Relaxed structures from a DFT study of atomic H adsorbed on Ir(111) precovered with 1.9 (EtCp) per nm²

They can include metastable forms and reference structures, such as a clean host or a free molecule. Learned potentials proposed many of the starting structures, and made any amorphous part.

A slab (C21H28Ir150), relaxed in rev-vdW-DF2 with the first 100 atoms held:
199
Lattice="13.643 0 0 -6.8215 11.8152 0 0 0 30" pbc="T T F"
Ir 1.364 0.788 6
Ir 4.093 0.788 6
Ir 6.821 0.788 6
Ir 9.55 0.788 6
Ir 12.279 0.788 6
Ir 0 3.151 6
Ir 2.729 3.151 6
Ir 5.457 3.151 6
Ir 8.186 3.151 6
Ir 10.914 3.151 6
Ir -1.364 5.514 6
Ir 1.364 5.514 6
Ir 4.093 5.514 6
Ir 6.822 5.514 6
Ir 9.55 5.514 6
Ir -2.729 7.877 6
Ir 0 7.877 6
Ir 2.729 7.877 6
Ir 5.457 7.877 6
Ir 8.186 7.877 6
Ir -4.093 10.24 6
Ir -1.364 10.24 6
Ir 1.364 10.24 6
Ir 4.093 10.24 6
Ir 6.822 10.24 6
Ir 0 0 8.228
Ir 2.729 0 8.228
Ir 5.457 0 8.228
Ir 8.186 0 8.228
Ir 10.914 0 8.228
Ir -1.364 2.363 8.228
Ir 1.364 2.363 8.228
Ir 4.093 2.363 8.228
Ir 6.822 2.363 8.228
Ir 9.55 2.363 8.228
Ir -2.729 4.726 8.228
Ir 0 4.726 8.228
Ir 2.729 4.726 8.228
Ir 5.457 4.726 8.228
Ir 8.186 4.726 8.228
Ir -4.093 7.089 8.228
Ir -1.364 7.089 8.228
Ir 1.364 7.089 8.228
Ir 4.093 7.089 8.228
Ir 6.821 7.089 8.228
Ir -5.457 9.452 8.228
Ir -2.729 9.452 8.228
Ir 0 9.452 8.228
Ir 2.729 9.452 8.228
Ir 5.457 9.452 8.228
Ir 0 1.575 10.456
Ir 2.729 1.575 10.456
Ir 5.457 1.575 10.456
Ir 8.186 1.575 10.456
Ir 10.914 1.575 10.456
Ir -1.364 3.938 10.456
Ir 1.364 3.938 10.456
Ir 4.093 3.938 10.456
Ir 6.822 3.938 10.456
Ir 9.55 3.938 10.456
Ir -2.729 6.301 10.456
Ir 0 6.301 10.456
Ir 2.729 6.301 10.456
Ir 5.457 6.301 10.456
Ir 8.186 6.301 10.456
Ir -4.093 8.665 10.456
Ir -1.364 8.665 10.456
Ir 1.364 8.665 10.456
Ir 4.093 8.665 10.456
Ir 6.821 8.665 10.456
Ir -5.457 11.027 10.456
Ir -2.729 11.027 10.456
Ir 0 11.027 10.456
Ir 2.729 11.027 10.456
Ir 5.457 11.027 10.456
Ir 1.364 0.788 12.684
Ir 4.093 0.788 12.684
Ir 6.821 0.788 12.684
Ir 9.55 0.788 12.684
Ir 12.279 0.788 12.684
Ir 0 3.151 12.684
Ir 2.729 3.151 12.684
Ir 5.457 3.151 12.684
Ir 8.186 3.151 12.684
Ir 10.914 3.151 12.684
Ir -1.364 5.514 12.684
Ir 1.364 5.514 12.684
Ir 4.093 5.514 12.684
Ir 6.822 5.514 12.684
Ir 9.55 5.514 12.684
Ir -2.729 7.877 12.684
Ir 0 7.877 12.684
Ir 2.729 7.877 12.684
Ir 5.457 7.877 12.684
Ir 8.186 7.877 12.684
Ir -4.093 10.24 12.684
Ir -1.364 10.24 12.684
Ir 1.364 10.24 12.684
Ir 4.093 10.24 12.684
Ir 6.822 10.24 12.684
Ir -1.361 2.356 14.897
Ir 1.355 2.357 14.905
Ir 4.093 2.362 14.889
Ir 6.827 2.385 14.905
Ir 9.553 2.38 14.907
Ir 0.005 4.729 14.902
Ir 2.733 4.745 14.915
Ir 5.468 4.716 14.906
Ir 8.188 4.722 14.91
Ir 10.905 4.711 14.914
Ir -1.357 7.09 14.906
Ir 1.371 7.088 14.915
Ir 4.079 7.083 14.908
Ir 6.824 7.085 14.901
Ir 9.546 7.082 14.899
Ir 0.017 9.442 14.913
Ir 2.719 9.437 14.905
Ir -5.457 9.463 14.898
Ir -2.728 9.451 14.894
Ir 5.455 9.464 14.908
Ir -4.103 11.801 14.911
Ir -1.361 11.813 14.895
Ir 1.365 11.812 14.893
Ir 4.11 11.799 14.916
Ir 6.821 11.812 14.914
Ir 8.187 1.547 17.043
Ir 5.448 6.305 17.047
Ir 6.817 8.636 17.042
Ir 4.106 8.664 17.046
Ir 2.765 1.588 17.053
Ir 5.445 1.58 17.066
Ir 10.903 1.579 17.051
Ir -1.356 3.927 17.066
Ir 1.372 3.91 17.061
Ir 4.093 3.917 17.068
Ir -2.711 6.315 17.053
Ir -0.016 6.279 17.135
Ir 8.19 6.331 17.14
Ir -1.397 8.647 17.072
Ir -4.086 8.657 17.064
Ir -2.738 11.04 17.096
Ir 2.714 11.04 17.063
Ir 0.031 11.062 17.1
Ir -0.001 1.607 17.169
Ir -5.429 11.023 17.248
Ir 6.791 3.93 17.308
Ir 9.564 3.925 17.281
Ir 2.747 6.288 17.289
Ir 1.364 8.685 17.304
Ir 5.431 11.028 17.287
H -1.365 10.312 18.128
C 1.218 0.095 19.238
C 0.03 1.022 19.23
C 8.228 5.772 19.186
C 0.483 6.516 19.186
C 12.493 0.084 19.282
C 8.895 3.476 19.32
C 9.386 4.828 19.268
C 7.021 4.9 19.286
C 1.881 5.986 19.273
C 2.804 7.089 19.329
C 0.634 7.997 19.287
C -6.034 10.541 19.292
C 6.122 10.532 19.311
C 7.396 3.512 19.389
C 2.021 8.368 19.392
H -1.258 3.605 19.511
H 2.176 0.44 19.635
H 11.538 0.406 19.705
H 6.695 1.503 19.719
H 4.619 3.014 19.725
H 2.096 4.996 19.68
H 10.35 5.141 19.675
H 6.078 5.288 19.674
H -0.178 8.616 19.67
H -5.447 9.728 19.722
H 3.345 10.038 19.673
H 9.445 2.644 19.764
H -0.281 6.044 19.817
H 8.258 6.668 19.82
H 3.8 7.027 19.775
H 5.566 9.707 19.759
H 0.981 10.979 19.788
H 1.028 2.709 20.085
C 6.673 2.481 20.231
C 2.541 9.523 20.226
C 0.122 2.113 20.295
C -1.079 3.038 20.447
C 5.24 2.837 20.62
H 11.641 2.483 20.677
C 1.491 10.541 20.662
H 3.016 9.08 21.124
H 4.782 2.01 21.183
H 7.275 2.352 21.153
H 1.965 11.364 21.219
H 0.303 1.607 21.267
H 5.203 3.737 21.253
H -0.911 3.761 21.26
H 0.73 10.087 21.316

A slab (C21H28Ir150), relaxed in rev-vdW-DF2 with the first 100 atoms held:
199
Lattice="13.643 0 0 -6.8215 11.8152 0 0 0 30" pbc="T T F"
Ir 1.364 0.788 6
Ir 4.093 0.788 6
Ir 6.821 0.788 6
Ir 9.55 0.788 6
Ir 12.279 0.788 6
Ir 0 3.151 6
Ir 2.729 3.151 6
Ir 5.457 3.151 6
Ir 8.186 3.151 6
Ir 10.914 3.151 6
Ir -1.364 5.514 6
Ir 1.364 5.514 6
Ir 4.093 5.514 6
Ir 6.822 5.514 6
Ir 9.55 5.514 6
Ir -2.729 7.877 6
Ir 0 7.877 6
Ir 2.729 7.877 6
Ir 5.457 7.877 6
Ir 8.186 7.877 6
Ir -4.093 10.24 6
Ir -1.364 10.24 6
Ir 1.364 10.24 6
Ir 4.093 10.24 6
Ir 6.822 10.24 6
Ir 0 0 8.228
Ir 2.729 0 8.228
Ir 5.457 0 8.228
Ir 8.186 0 8.228
Ir 10.914 0 8.228
Ir -1.364 2.363 8.228
Ir 1.364 2.363 8.228
Ir 4.093 2.363 8.228
Ir 6.822 2.363 8.228
Ir 9.55 2.363 8.228
Ir -2.729 4.726 8.228
Ir 0 4.726 8.228
Ir 2.729 4.726 8.228
Ir 5.457 4.726 8.228
Ir 8.186 4.726 8.228
Ir -4.093 7.089 8.228
Ir -1.364 7.089 8.228
Ir 1.364 7.089 8.228
Ir 4.093 7.089 8.228
Ir 6.821 7.089 8.228
Ir -5.457 9.452 8.228
Ir -2.729 9.452 8.228
Ir 0 9.452 8.228
Ir 2.729 9.452 8.228
Ir 5.457 9.452 8.228
Ir 0 1.575 10.456
Ir 2.729 1.575 10.456
Ir 5.457 1.575 10.456
Ir 8.186 1.575 10.456
Ir 10.914 1.575 10.456
Ir -1.364 3.938 10.456
Ir 1.364 3.938 10.456
Ir 4.093 3.938 10.456
Ir 6.822 3.938 10.456
Ir 9.55 3.938 10.456
Ir -2.729 6.301 10.456
Ir 0 6.301 10.456
Ir 2.729 6.301 10.456
Ir 5.457 6.301 10.456
Ir 8.186 6.301 10.456
Ir -4.093 8.665 10.456
Ir -1.364 8.665 10.456
Ir 1.364 8.665 10.456
Ir 4.093 8.665 10.456
Ir 6.821 8.665 10.456
Ir -5.457 11.027 10.456
Ir -2.729 11.027 10.456
Ir 0 11.027 10.456
Ir 2.729 11.027 10.456
Ir 5.457 11.027 10.456
Ir 1.364 0.788 12.684
Ir 4.093 0.788 12.684
Ir 6.821 0.788 12.684
Ir 9.55 0.788 12.684
Ir 12.279 0.788 12.684
Ir 0 3.151 12.684
Ir 2.729 3.151 12.684
Ir 5.457 3.151 12.684
Ir 8.186 3.151 12.684
Ir 10.914 3.151 12.684
Ir -1.364 5.514 12.684
Ir 1.364 5.514 12.684
Ir 4.093 5.514 12.684
Ir 6.822 5.514 12.684
Ir 9.55 5.514 12.684
Ir -2.729 7.877 12.684
Ir 0 7.877 12.684
Ir 2.729 7.877 12.684
Ir 5.457 7.877 12.684
Ir 8.186 7.877 12.684
Ir -4.093 10.24 12.684
Ir -1.364 10.24 12.684
Ir 1.364 10.24 12.684
Ir 4.093 10.24 12.684
Ir 6.822 10.24 12.684
Ir 2.723 0.003 14.895
Ir 5.458 0.022 14.909
Ir 8.186 0.016 14.909
Ir 13.639 0.002 14.909
Ir 4.101 2.35 14.918
Ir -1.344 2.352 14.911
Ir 1.349 2.363 14.917
Ir 6.824 2.361 14.911
Ir 9.538 2.353 14.923
Ir 0.01 4.728 14.895
Ir 2.736 4.741 14.917
Ir 5.46 4.72 14.895
Ir 8.179 4.728 14.911
Ir 10.913 4.724 14.89
Ir -1.359 7.085 14.9
Ir 1.368 7.091 14.909
Ir 4.079 7.079 14.914
Ir 6.824 7.085 14.898
Ir 9.543 7.086 14.897
Ir 2.719 9.444 14.907
Ir -5.46 9.457 14.895
Ir -2.73 9.451 14.894
Ir 0.017 9.452 14.92
Ir 5.451 9.464 14.923
Ir 4.107 11.808 14.907
Ir 10.9 1.585 17.05
Ir 6.82 8.632 17.048
Ir 2.74 1.579 17.056
Ir 1.365 3.926 17.061
Ir 4.082 3.947 17.056
Ir -1.371 3.956 17.062
Ir 6.82 3.96 17.125
Ir 9.595 3.956 17.052
Ir -2.731 6.298 17.073
Ir -0.029 6.29 17.133
Ir 5.468 6.296 17.058
Ir -4.08 8.667 17.072
Ir -1.4 8.681 17.051
Ir 4.104 8.672 17.054
Ir -5.434 11.007 17.134
Ir -2.743 11.012 17.062
Ir -0.002 11.011 17.051
Ir 2.728 11.028 17.06
Ir 8.188 6.317 17.177
Ir 0.003 1.604 17.3
Ir 5.426 1.562 17.299
Ir 8.206 1.57 17.282
Ir 2.747 6.282 17.302
Ir 1.356 8.685 17.28
Ir 5.443 11.013 17.284
H 8.21 6.309 18.779
C 6.831 3.426 19.181
C 0.44 6.575 19.186
C -5.918 11.27 19.185
C 0.728 0.935 19.276
C 7.555 1.146 19.325
C 5.644 2.526 19.277
C 8.01 2.509 19.269
C 1.812 5.991 19.28
C 0.652 8.055 19.27
C 2.062 8.335 19.323
C 6.337 10.717 19.271
C 5.392 11.8 19.325
C 6.055 1.146 19.362
C -0.67 1.279 19.362
C 2.805 7.033 19.363
H 1.52 1.576 19.674
H 4.691 2.884 19.677
H 8.968 2.853 19.665
H 1.974 4.987 19.681
H -0.119 8.716 19.669
H 6.149 9.72 19.672
H 8.123 0.331 19.78
H 11.438 2.704 19.843
H 6.844 4.331 19.8
H -0.347 6.14 19.814
H 4.807 7.658 19.832
H 2.488 9.234 19.775
H -5.148 10.805 19.813
H -1.221 10.916 19.836
H 4.401 11.723 19.777
H 4.233 0.202 19.973
H -0.563 3.33 19.968
H 4.535 5.923 19.963
C 5.313 0.112 20.174
C -1.185 2.443 20.175
C 4.075 6.904 20.17
C 5.594 0.269 21.675
C -1.18 2.124 21.676
C 3.804 7.062 21.672
H 6.666 0.154 21.896
H 11.824 1.257 21.904
H 3.369 8.047 21.899
H 5.284 1.263 22.033
H -0.163 1.892 22.028
H 3.101 6.294 22.03
H 4.737 6.965 22.247
H -1.554 2.98 22.256
H -1.775 11.326 22.253

A slab (C21H28Ir150), relaxed in rev-vdW-DF2 with the first 100 atoms held:
199
Lattice="13.643 0 0 -6.8215 11.8152 0 0 0 30" pbc="T T F"
Ir 1.364 0.788 6
Ir 4.093 0.788 6
Ir 6.821 0.788 6
Ir 9.55 0.788 6
Ir 12.279 0.788 6
Ir 0 3.151 6
Ir 2.729 3.151 6
Ir 5.457 3.151 6
Ir 8.186 3.151 6
Ir 10.914 3.151 6
Ir -1.364 5.514 6
Ir 1.364 5.514 6
Ir 4.093 5.514 6
Ir 6.822 5.514 6
Ir 9.55 5.514 6
Ir -2.729 7.877 6
Ir 0 7.877 6
Ir 2.729 7.877 6
Ir 5.457 7.877 6
Ir 8.186 7.877 6
Ir -4.093 10.24 6
Ir -1.364 10.24 6
Ir 1.364 10.24 6
Ir 4.093 10.24 6
Ir 6.822 10.24 6
Ir 0 0 8.228
Ir 2.729 0 8.228
Ir 5.457 0 8.228
Ir 8.186 0 8.228
Ir 10.914 0 8.228
Ir -1.364 2.363 8.228
Ir 1.364 2.363 8.228
Ir 4.093 2.363 8.228
Ir 6.822 2.363 8.228
Ir 9.55 2.363 8.228
Ir -2.729 4.726 8.228
Ir 0 4.726 8.228
Ir 2.729 4.726 8.228
Ir 5.457 4.726 8.228
Ir 8.186 4.726 8.228
Ir -4.093 7.089 8.228
Ir -1.364 7.089 8.228
Ir 1.364 7.089 8.228
Ir 4.093 7.089 8.228
Ir 6.821 7.089 8.228
Ir -5.457 9.452 8.228
Ir -2.729 9.452 8.228
Ir 0 9.452 8.228
Ir 2.729 9.452 8.228
Ir 5.457 9.452 8.228
Ir 0 1.575 10.456
Ir 2.729 1.575 10.456
Ir 5.457 1.575 10.456
Ir 8.186 1.575 10.456
Ir 10.914 1.575 10.456
Ir -1.364 3.938 10.456
Ir 1.364 3.938 10.456
Ir 4.093 3.938 10.456
Ir 6.822 3.938 10.456
Ir 9.55 3.938 10.456
Ir -2.729 6.301 10.456
Ir 0 6.301 10.456
Ir 2.729 6.301 10.456
Ir 5.457 6.301 10.456
Ir 8.186 6.301 10.456
Ir -4.093 8.665 10.456
Ir -1.364 8.665 10.456
Ir 1.364 8.665 10.456
Ir 4.093 8.665 10.456
Ir 6.821 8.665 10.456
Ir -5.457 11.027 10.456
Ir -2.729 11.027 10.456
Ir 0 11.027 10.456
Ir 2.729 11.027 10.456
Ir 5.457 11.027 10.456
Ir 1.364 0.788 12.684
Ir 4.093 0.788 12.684
Ir 6.821 0.788 12.684
Ir 9.55 0.788 12.684
Ir 12.279 0.788 12.684
Ir 0 3.151 12.684
Ir 2.729 3.151 12.684
Ir 5.457 3.151 12.684
Ir 8.186 3.151 12.684
Ir 10.914 3.151 12.684
Ir -1.364 5.514 12.684
Ir 1.364 5.514 12.684
Ir 4.093 5.514 12.684
Ir 6.822 5.514 12.684
Ir 9.55 5.514 12.684
Ir -2.729 7.877 12.684
Ir 0 7.877 12.684
Ir 2.729 7.877 12.684
Ir 5.457 7.877 12.684
Ir 8.186 7.877 12.684
Ir -4.093 10.24 12.684
Ir -1.364 10.24 12.684
Ir 1.364 10.24 12.684
Ir 4.093 10.24 12.684
Ir 6.822 10.24 12.684
Ir -0.004 0.01 14.902
Ir 2.731 0.012 14.896
Ir 5.463 0.022 14.921
Ir 10.908 0.006 14.931
Ir 1.361 2.361 14.914
Ir 4.095 2.366 14.91
Ir 6.807 2.356 14.913
Ir 9.568 2.354 14.911
Ir 12.276 2.363 14.912
Ir -2.707 4.712 14.907
Ir -0.01 4.717 14.912
Ir 2.737 4.726 14.915
Ir 5.439 4.715 14.907
Ir 8.185 4.728 14.903
Ir -1.36 7.086 14.884
Ir 1.368 7.104 14.905
Ir 4.093 7.109 14.911
Ir 6.823 7.084 14.893
Ir 9.543 7.082 14.895
Ir 0.011 9.444 14.912
Ir 2.731 9.449 14.912
Ir 5.439 9.441 14.921
Ir -5.46 9.456 14.89
Ir -2.731 9.456 14.898
Ir 1.371 11.813 14.898
Ir 9.526 3.949 17.04
Ir 1.358 3.981 17.038
Ir 6.847 3.955 17.049
Ir 2.726 6.295 17.047
Ir 5.493 11.001 17.044
Ir 0.011 1.559 17.131
Ir 2.724 1.551 17.124
Ir 8.186 1.567 17.058
Ir -2.727 6.326 17.055
Ir -0.024 6.318 17.069
Ir 5.476 6.309 17.056
Ir -4.093 8.673 17.081
Ir -1.389 8.654 17.069
Ir 6.838 8.667 17.067
Ir -5.451 11.011 17.071
Ir -2.733 10.993 17.059
Ir -0.021 11.035 17.051
Ir 2.72 11.033 17.131
Ir 8.196 6.304 17.169
Ir 5.488 1.558 17.335
Ir 10.897 1.584 17.279
Ir -1.359 3.988 17.316
Ir 4.086 3.963 17.26
Ir 4.125 8.636 17.339
Ir 1.328 8.658 17.272
H 8.218 6.303 18.771
C -0.47 1.836 19.179
C 3.167 1.85 19.177
C 3.335 3.334 19.245
C 2.714 10.48 19.183
C 4.554 1.304 19.305
C 11.785 1.29 19.259
C 10.843 2.376 19.317
C -0.64 3.316 19.286
C 4.735 3.656 19.303
C 1.919 8.225 19.316
C 3.877 9.544 19.302
C 1.508 9.6 19.258
C 5.51 2.379 19.399
C -2.036 3.665 19.39
C 3.414 8.182 19.402
H 7.662 0.562 19.639
H 2.549 3.985 19.633
H 6.046 6.904 19.567
H 0.551 9.961 19.639
H 4.723 0.309 19.721
H 11.596 0.3 19.674
H 0.153 3.949 19.688
H -1.191 6.369 19.692
H 4.825 9.87 19.735
H 0.287 1.363 19.818
H 2.397 1.393 19.81
H 9.852 2.299 19.77
H 7.488 3.078 19.838
H 5.14 4.561 19.757
H 10.163 5.218 19.76
H 1.318 7.43 19.765
H 2.722 11.367 19.826
H 3.674 6.136 19.958
C -2.587 4.788 20.244
C 6.737 2.4 20.282
C 4.007 7.128 20.308
C 5.515 7.148 20.503
C 7.352 1.043 20.58
C -1.599 5.896 20.601
H 5.874 8.136 20.831
H 6.638 0.374 21.087
H 8.233 1.145 21.232
H 6.419 2.878 21.231
H 10.696 4.314 21.18
H -0.759 5.512 21.201
H -2.101 6.681 21.185
H 5.816 6.415 21.267
H 3.513 7.28 21.29

A slab (C21H28Ir150), relaxed in rev-vdW-DF2 with the first 100 atoms held:
199
Lattice="13.643 0 0 -6.8215 11.8152 0 0 0 30" pbc="T T F"
Ir 1.364 0.788 6
Ir 4.093 0.788 6
Ir 6.821 0.788 6
Ir 9.55 0.788 6
Ir 12.279 0.788 6
Ir 0 3.151 6
Ir 2.729 3.151 6
Ir 5.457 3.151 6
Ir 8.186 3.151 6
Ir 10.914 3.151 6
Ir -1.364 5.514 6
Ir 1.364 5.514 6
Ir 4.093 5.514 6
Ir 6.822 5.514 6
Ir 9.55 5.514 6
Ir -2.729 7.877 6
Ir 0 7.877 6
Ir 2.729 7.877 6
Ir 5.457 7.877 6
Ir 8.186 7.877 6
Ir -4.093 10.24 6
Ir -1.364 10.24 6
Ir 1.364 10.24 6
Ir 4.093 10.24 6
Ir 6.822 10.24 6
Ir 0 0 8.228
Ir 2.729 0 8.228
Ir 5.457 0 8.228
Ir 8.186 0 8.228
Ir 10.914 0 8.228
Ir -1.364 2.363 8.228
Ir 1.364 2.363 8.228
Ir 4.093 2.363 8.228
Ir 6.822 2.363 8.228
Ir 9.55 2.363 8.228
Ir -2.729 4.726 8.228
Ir 0 4.726 8.228
Ir 2.729 4.726 8.228
Ir 5.457 4.726 8.228
Ir 8.186 4.726 8.228
Ir -4.093 7.089 8.228
Ir -1.364 7.089 8.228
Ir 1.364 7.089 8.228
Ir 4.093 7.089 8.228
Ir 6.821 7.089 8.228
Ir -5.457 9.452 8.228
Ir -2.729 9.452 8.228
Ir 0 9.452 8.228
Ir 2.729 9.452 8.228
Ir 5.457 9.452 8.228
Ir 0 1.575 10.456
Ir 2.729 1.575 10.456
Ir 5.457 1.575 10.456
Ir 8.186 1.575 10.456
Ir 10.914 1.575 10.456
Ir -1.364 3.938 10.456
Ir 1.364 3.938 10.456
Ir 4.093 3.938 10.456
Ir 6.822 3.938 10.456
Ir 9.55 3.938 10.456
Ir -2.729 6.301 10.456
Ir 0 6.301 10.456
Ir 2.729 6.301 10.456
Ir 5.457 6.301 10.456
Ir 8.186 6.301 10.456
Ir -4.093 8.665 10.456
Ir -1.364 8.665 10.456
Ir 1.364 8.665 10.456
Ir 4.093 8.665 10.456
Ir 6.821 8.665 10.456
Ir -5.457 11.027 10.456
Ir -2.729 11.027 10.456
Ir 0 11.027 10.456
Ir 2.729 11.027 10.456
Ir 5.457 11.027 10.456
Ir 1.364 0.788 12.684
Ir 4.093 0.788 12.684
Ir 6.821 0.788 12.684
Ir 9.55 0.788 12.684
Ir 12.279 0.788 12.684
Ir 0 3.151 12.684
Ir 2.729 3.151 12.684
Ir 5.457 3.151 12.684
Ir 8.186 3.151 12.684
Ir 10.914 3.151 12.684
Ir -1.364 5.514 12.684
Ir 1.364 5.514 12.684
Ir 4.093 5.514 12.684
Ir 6.822 5.514 12.684
Ir 9.55 5.514 12.684
Ir -2.729 7.877 12.684
Ir 0 7.877 12.684
Ir 2.729 7.877 12.684
Ir 5.457 7.877 12.684
Ir 8.186 7.877 12.684
Ir -4.093 10.24 12.684
Ir -1.364 10.24 12.684
Ir 1.364 10.24 12.684
Ir 4.093 10.24 12.684
Ir 6.822 10.24 12.684
Ir 1.365 2.373 14.9
Ir 4.095 2.386 14.911
Ir 6.824 2.366 14.889
Ir 9.559 2.359 14.902
Ir 12.275 2.358 14.901
Ir -2.725 4.747 14.922
Ir 0.004 4.725 14.898
Ir 2.732 4.729 14.912
Ir 5.444 4.721 14.899
Ir 8.189 4.735 14.902
Ir -4.089 7.089 14.916
Ir -1.38 7.084 14.915
Ir 1.38 7.086 14.913
Ir 4.082 7.083 14.911
Ir 6.825 7.086 14.904
Ir -5.447 9.449 14.901
Ir -2.74 9.439 14.906
Ir 0 9.45 14.894
Ir 2.736 9.461 14.897
Ir 5.459 9.463 14.903
Ir -4.092 11.812 14.887
Ir -1.366 11.814 14.897
Ir 1.376 11.801 14.913
Ir 4.097 11.81 14.914
Ir 6.803 11.801 14.918
Ir 2.733 1.546 17.047
Ir -0.015 6.306 17.049
Ir 5.478 6.311 17.045
Ir 4.101 8.653 17.043
Ir 6.809 8.671 17.045
Ir 0.018 1.591 17.055
Ir 5.47 1.587 17.069
Ir 8.157 1.594 17.053
Ir -1.352 3.932 17.07
Ir 6.828 3.92 17.069
Ir 9.54 3.912 17.057
Ir -1.327 8.648 17.06
Ir 1.355 8.669 17.061
Ir -5.439 11.035 17.064
Ir 0.009 11.036 17.099
Ir -2.758 11.065 17.099
Ir 10.925 1.597 17.157
Ir 1.352 3.921 17.155
Ir 8.166 6.271 17.157
Ir 4.107 3.907 17.323
Ir -2.714 6.273 17.333
Ir 2.721 6.325 17.262
Ir -4.118 8.683 17.253
Ir 2.702 11.026 17.251
Ir 5.489 11.035 17.305
H -1.378 10.353 18.135
C 10.915 0.978 19.2
C 1.856 4.241 19.198
C 8.677 6.575 19.199
C 12.097 0.049 19.325
C 9.71 0.095 19.259
C 4.188 4.76 19.338
C 2.031 5.726 19.257
C 3.434 6.044 19.306
C -2.656 7.181 19.338
C 8.801 8.063 19.256
C -3.456 8.434 19.306
C 3.299 10.533 19.299
C 4.787 10.506 19.318
C 3.244 3.669 19.35
C 10.087 6.053 19.355
H 5.396 1.751 19.523
H -1.373 4.134 19.537
H 8.755 0.453 19.646
H 2.861 1.571 19.61
H 1.248 6.379 19.646
H 7.991 8.692 19.629
H 0.021 1.464 19.709
H 9.765 3.958 19.701
H 3.845 6.957 19.739
H -3.082 9.364 19.735
H 2.701 9.726 19.724
H 10.913 1.861 19.849
H 1.083 3.809 19.849
H 5.184 4.703 19.779
H 7.916 6.115 19.844
H -1.659 7.166 19.78
H 5.334 9.671 19.762
H -6.31 11.593 19.884
C 13.326 0.478 20.088
C 3.401 2.387 20.135
C 10.299 4.805 20.181
C 4.821 1.944 20.452
C -1.9 4.422 20.47
H -1.339 5.252 20.928
H 4.814 1.009 21.031
H 5.371 2.705 21.028
H 2.848 2.544 21.084
H 9.772 4.983 21.14
H -1.853 3.567 21.161
C 13.055 0.555 21.596
H 12.232 1.249 21.824
H 5.957 11.383 21.996
H 0.306 0.903 22.133
